Relaxed surfaces of Co3As2Ge (Pnma)

Miller indices refer to the conventional cell with roughly a = 15.5 Å, b = 3.4 Å, c = 5.8 Å. A slab's termination, or an adsorbate's site, needn't be the most stable one. Unless it was free, the lattice is the bulk crystal's, which may come from another functional.

A (011) slab (24 As, 36 Co and 12 Ge atoms), relaxed in r2SCAN:
72
Lattice="6.7666 0 0 0 15.5086 0 0 0 21.9708" pbc="T T F"
As 4.03 3.505 7.115
As 0.647 4.25 7.115
As 4.021 8.738 7.053
As 0.637 14.525 7.053
Ge 0.62 9.326 7.164
Ge 4.003 13.937 7.164
Co 5.393 10.328 8.046
Co 2.01 12.935 8.046
Co 2.029 2.629 8.056
Co 5.412 5.126 8.056
Co 2.088 7.775 8.087
Co 5.471 15.488 8.087
Co 6.015 2.678 8.232
Co 2.631 5.076 8.232
Co 5.954 7.803 8.215
Co 2.622 10.278 8.201
Co 6.005 12.985 8.201
Co 2.571 15.46 8.215
As 0.645 1.015 8.907
Ge 4.024 1.588 8.928
Ge 0.641 6.166 8.928
As 4.028 6.74 8.907
As 0.621 11.309 8.881
As 4.004 11.954 8.881
As 2.374 8.844 10.033
Ge 5.749 9.259 10.036
Ge 2.366 14.004 10.036
As 5.757 14.419 10.033
As 2.384 3.611 10.053
As 5.768 4.143 10.053
Co 0.461 2.607 10.903
Co 3.844 5.147 10.903
Co 0.515 7.772 10.906
Co 3.842 10.369 10.867
Co 0.459 12.894 10.867
Co 3.898 15.491 10.906
Co 0.844 0.018 11.065
Co 4.284 2.614 11.104
Co 0.901 5.14 11.104
Co 4.228 7.737 11.065
Co 0.899 10.362 11.068
Co 4.282 12.901 11.068
As 5.752 1.09 11.938
Ge 2.377 1.504 11.935
Ge 5.76 6.25 11.935
As 2.369 6.664 11.938
As 5.742 11.366 11.918
As 2.358 11.897 11.918
Ge 4.102 9.343 13.043
Ge 0.718 13.92 13.043
As 0.738 3.555 13.09
As 4.122 4.2 13.09
As 0.715 8.769 13.063
As 4.098 14.494 13.063
Co 2.112 10.432 13.739
Co 5.495 12.83 13.739
Co 2.172 0.048 13.756
Co 5.505 2.524 13.769
Co 2.121 5.231 13.769
Co 5.555 7.706 13.756
Co 6.038 0.02 13.884
Co 2.733 2.574 13.924
Co 6.116 5.181 13.924
Co 2.655 7.734 13.884
Co 6.098 10.383 13.915
Co 2.714 12.88 13.915
Ge 0.74 1.572 14.806
Ge 4.123 6.183 14.806
As 4.105 0.984 14.918
As 0.722 6.771 14.918
As 4.096 11.259 14.856
As 0.713 12.004 14.856

A (011) slab with H added as an adsorbate (24 As, 36 Co, 12 Ge and 1 H atoms), relaxed in r2SCAN with the first 36 atoms held:
73
Lattice="6.7666 0 0 0 15.5086 0 0 0 21.9708" pbc="T T F"
As 4.021 8.738 5.803
As 0.637 14.525 5.803
As 4.03 3.505 5.865
As 0.647 4.25 5.865
Ge 0.62 9.326 5.914
Ge 4.003 13.937 5.914
Co 2.029 2.629 6.806
Co 5.412 5.126 6.806
Co 2.088 7.775 6.837
Co 5.393 10.328 6.796
Co 2.01 12.935 6.796
Co 5.471 15.488 6.837
Co 6.015 2.678 6.982
Co 2.631 5.076 6.982
Co 5.954 7.803 6.965
Co 2.622 10.278 6.951
Co 6.005 12.985 6.951
Co 2.571 15.46 6.965
As 0.621 11.309 7.631
As 4.004 11.954 7.631
As 0.645 1.015 7.657
Ge 4.024 1.588 7.678
Ge 0.641 6.166 7.678
As 4.028 6.74 7.657
As 2.384 3.611 8.803
As 5.768 4.143 8.803
As 2.374 8.844 8.783
Ge 5.749 9.259 8.786
Ge 2.366 14.004 8.786
As 5.757 14.419 8.783
Co 3.842 10.369 9.617
Co 0.459 12.894 9.617
Co 0.461 2.607 9.653
Co 3.844 5.147 9.653
Co 0.515 7.772 9.656
Co 3.898 15.491 9.656
Co 0.843 0.017 9.817
Co 4.231 7.74 9.83
Co 0.898 10.359 9.827
Co 4.287 12.896 9.822
Co 4.287 2.615 9.855
Co 0.901 5.143 9.86
As 5.751 1.088 10.69
Ge 2.377 1.505 10.686
Ge 5.766 6.26 10.696
As 2.369 6.659 10.697
As 5.742 11.356 10.691
As 2.357 11.901 10.67
As 0.734 3.567 11.841
As 4.125 4.199 11.835
As 0.725 8.786 11.769
Ge 4.075 9.339 11.758
Ge 0.704 13.916 11.793
As 4.096 14.48 11.815
Co 2.166 0.045 12.506
Co 5.505 2.527 12.52
Co 2.131 5.232 12.532
Co 2.112 10.432 12.494
Co 5.485 12.792 12.501
Co 6.032 0.018 12.638
Co 2.631 7.74 12.645
Co 5.579 7.786 12.618
Co 2.731 2.576 12.676
Co 6.123 5.22 12.694
Co 2.689 12.882 12.674
Co 6.05 10.335 12.765
Ge 4.125 6.19 13.545
Ge 0.738 1.572 13.553
As 4.041 11.27 13.633
As 0.69 11.99 13.62
As 4.1 0.982 13.664
As 0.761 6.757 13.71
H 5.734 8.963 13.677

A (011) slab with H added as an adsorbate (24 As, 36 Co, 12 Ge and 1 H atoms), relaxed in r2SCAN with the first 36 atoms held:
73
Lattice="6.7666 0 0 0 15.5086 0 0 0 21.9708" pbc="T T F"
As 4.021 8.738 5.803
As 0.637 14.525 5.803
As 4.03 3.505 5.865
As 0.647 4.25 5.865
Ge 0.62 9.326 5.914
Ge 4.003 13.937 5.914
Co 2.029 2.629 6.806
Co 5.412 5.126 6.806
Co 2.088 7.775 6.837
Co 5.393 10.328 6.796
Co 2.01 12.935 6.796
Co 5.471 15.488 6.837
Co 6.015 2.678 6.982
Co 2.631 5.076 6.982
Co 5.954 7.803 6.965
Co 2.622 10.278 6.951
Co 6.005 12.985 6.951
Co 2.571 15.46 6.965
As 0.621 11.309 7.631
As 4.004 11.954 7.631
As 0.645 1.015 7.657
Ge 4.024 1.588 7.678
Ge 0.641 6.166 7.678
As 4.028 6.74 7.657
As 2.384 3.611 8.803
As 5.768 4.143 8.803
As 2.374 8.844 8.783
Ge 5.749 9.259 8.786
Ge 2.366 14.004 8.786
As 5.757 14.419 8.783
Co 3.842 10.369 9.617
Co 0.459 12.894 9.617
Co 0.461 2.607 9.653
Co 3.844 5.147 9.653
Co 0.515 7.772 9.656
Co 3.898 15.491 9.656
Co 0.843 0.017 9.815
Co 0.895 5.142 9.846
Co 4.223 7.742 9.81
Co 0.899 10.362 9.816
Co 4.284 12.902 9.817
Co 4.28 2.611 9.855
As 5.749 1.091 10.686
Ge 2.378 1.501 10.683
Ge 5.764 6.264 10.683
As 2.369 6.662 10.685
As 5.741 11.365 10.668
As 2.36 11.898 10.664
As 0.735 3.546 11.815
As 0.708 8.769 11.801
Ge 4.103 9.329 11.798
Ge 0.714 13.92 11.794
As 4.094 14.493 11.815
As 4.112 4.224 11.881
Co 2.167 0.049 12.508
Co 5.497 2.53 12.514
Co 2.092 5.234 12.494
Co 5.567 7.7 12.546
Co 2.114 10.426 12.479
Co 5.492 12.827 12.488
Co 6.036 0.025 12.634
Co 6.125 5.171 12.648
Co 2.729 2.576 12.671
Co 2.639 7.736 12.653
Co 6.093 10.38 12.665
Co 2.71 12.875 12.665
Ge 0.736 1.581 13.554
Ge 4.113 6.207 13.617
As 0.715 6.753 13.634
As 4.093 11.254 13.605
As 0.711 11.998 13.603
As 4.102 0.988 13.665
H 4.106 5.69 15.066

A (011) slab with S added as an adsorbate (24 As, 36 Co, 12 Ge and 1 S atoms), relaxed in r2SCAN with the first 36 atoms held:
73
Lattice="6.7666 0 0 0 15.5086 0 0 0 21.9708" pbc="T T F"
As 4.021 8.738 5.803
As 0.637 14.525 5.803
As 4.03 3.505 5.865
As 0.647 4.25 5.865
Ge 0.62 9.326 5.914
Ge 4.003 13.937 5.914
Co 2.029 2.629 6.806
Co 5.412 5.126 6.806
Co 2.088 7.775 6.837
Co 5.393 10.328 6.796
Co 2.01 12.935 6.796
Co 5.471 15.488 6.837
Co 6.015 2.678 6.982
Co 2.631 5.076 6.982
Co 5.954 7.803 6.965
Co 2.622 10.278 6.951
Co 6.005 12.985 6.951
Co 2.571 15.46 6.965
As 0.621 11.309 7.631
As 4.004 11.954 7.631
As 0.645 1.015 7.657
Ge 4.024 1.588 7.678
Ge 0.641 6.166 7.678
As 4.028 6.74 7.657
As 2.384 3.611 8.803
As 5.768 4.143 8.803
As 2.374 8.844 8.783
Ge 5.749 9.259 8.786
Ge 2.366 14.004 8.786
As 5.757 14.419 8.783
Co 3.842 10.369 9.617
Co 0.459 12.894 9.617
Co 0.461 2.607 9.653
Co 3.844 5.147 9.653
Co 0.515 7.772 9.656
Co 3.898 15.491 9.656
Co 0.862 0.03 9.823
Co 4.222 7.737 9.815
Co 0.893 10.358 9.823
Co 4.278 12.9 9.825
Co 4.289 2.61 9.858
Co 0.893 5.137 9.899
As 5.751 1.07 10.687
Ge 5.762 6.286 10.714
As 2.364 6.685 10.696
As 5.736 11.36 10.674
As 2.353 11.892 10.671
Ge 2.39 1.528 10.75
As 4.128 4.157 11.737
As 0.668 3.55 11.779
As 0.686 8.739 11.83
Ge 4.078 9.306 11.805
Ge 0.717 13.94 11.796
As 4.08 14.5 11.813
Co 5.504 2.508 12.531
Co 2.06 5.152 12.512
Co 2.095 10.418 12.488
Co 5.485 12.831 12.486
Co 6.012 0.012 12.647
Co 2.166 0.092 12.555
Co 5.53 7.684 12.587
Co 6.068 5.167 12.683
Co 2.628 7.678 12.69
Co 6.077 10.374 12.675
Co 2.702 12.88 12.67
Co 2.741 2.677 12.923
Ge 0.689 1.576 13.556
Ge 4.085 6.08 13.612
As 4.08 11.253 13.596
As 0.697 12.001 13.598
As 4.079 0.948 13.731
As 0.676 6.773 13.688
S 2.744 4.293 14.441

A (011) slab with S added as an adsorbate (24 As, 36 Co, 12 Ge and 1 S atoms), relaxed in r2SCAN with the first 36 atoms held:
73
Lattice="6.7666 0 0 0 15.5086 0 0 0 21.9708" pbc="T T F"
As 4.021 8.738 5.803
As 0.637 14.525 5.803
As 4.03 3.505 5.865
As 0.647 4.25 5.865
Ge 0.62 9.326 5.914
Ge 4.003 13.937 5.914
Co 2.029 2.629 6.806
Co 5.412 5.126 6.806
Co 2.088 7.775 6.837
Co 5.393 10.328 6.796
Co 2.01 12.935 6.796
Co 5.471 15.488 6.837
Co 6.015 2.678 6.982
Co 2.631 5.076 6.982
Co 5.954 7.803 6.965
Co 2.622 10.278 6.951
Co 6.005 12.985 6.951
Co 2.571 15.46 6.965
As 0.621 11.309 7.631
As 4.004 11.954 7.631
As 0.645 1.015 7.657
Ge 4.024 1.588 7.678
Ge 0.641 6.166 7.678
As 4.028 6.74 7.657
As 2.384 3.611 8.803
As 5.768 4.143 8.803
As 2.374 8.844 8.783
Ge 5.749 9.259 8.786
Ge 2.366 14.004 8.786
As 5.757 14.419 8.783
Co 3.842 10.369 9.617
Co 0.459 12.894 9.617
Co 0.461 2.607 9.653
Co 3.844 5.147 9.653
Co 0.515 7.772 9.656
Co 3.898 15.491 9.656
Co 0.847 0.021 9.819
Co 4.224 7.74 9.82
Co 0.897 10.363 9.829
Co 4.292 2.605 9.87
Co 0.896 5.142 9.857
Co 4.285 12.908 9.868
As 5.758 1.067 10.742
Ge 2.377 1.506 10.69
Ge 5.756 6.255 10.692
As 2.364 6.666 10.693
As 5.74 11.347 10.675
As 2.363 11.872 10.686
Ge 0.741 13.957 11.71
As 0.709 3.566 11.82
As 4.111 4.186 11.839
As 0.694 8.785 11.812
Ge 4.096 9.356 11.802
As 4.039 14.513 11.764
Co 2.182 0.066 12.543
Co 2.105 5.229 12.522
Co 5.544 7.713 12.517
Co 2.106 10.429 12.498
Co 5.462 12.928 12.514
Co 5.471 2.482 12.56
Co 2.64 7.74 12.64
Co 2.691 2.587 12.687
Co 6.097 5.178 12.684
Co 6.09 10.442 12.699
Co 2.663 12.887 12.687
Co 6.057 15.438 12.844
Ge 0.697 1.623 13.58
Ge 4.103 6.181 13.553
As 4.059 11.234 13.642
As 4.014 1.017 13.726
As 0.71 6.774 13.666
As 0.73 12.018 13.663
S 6.022 13.929 14.368
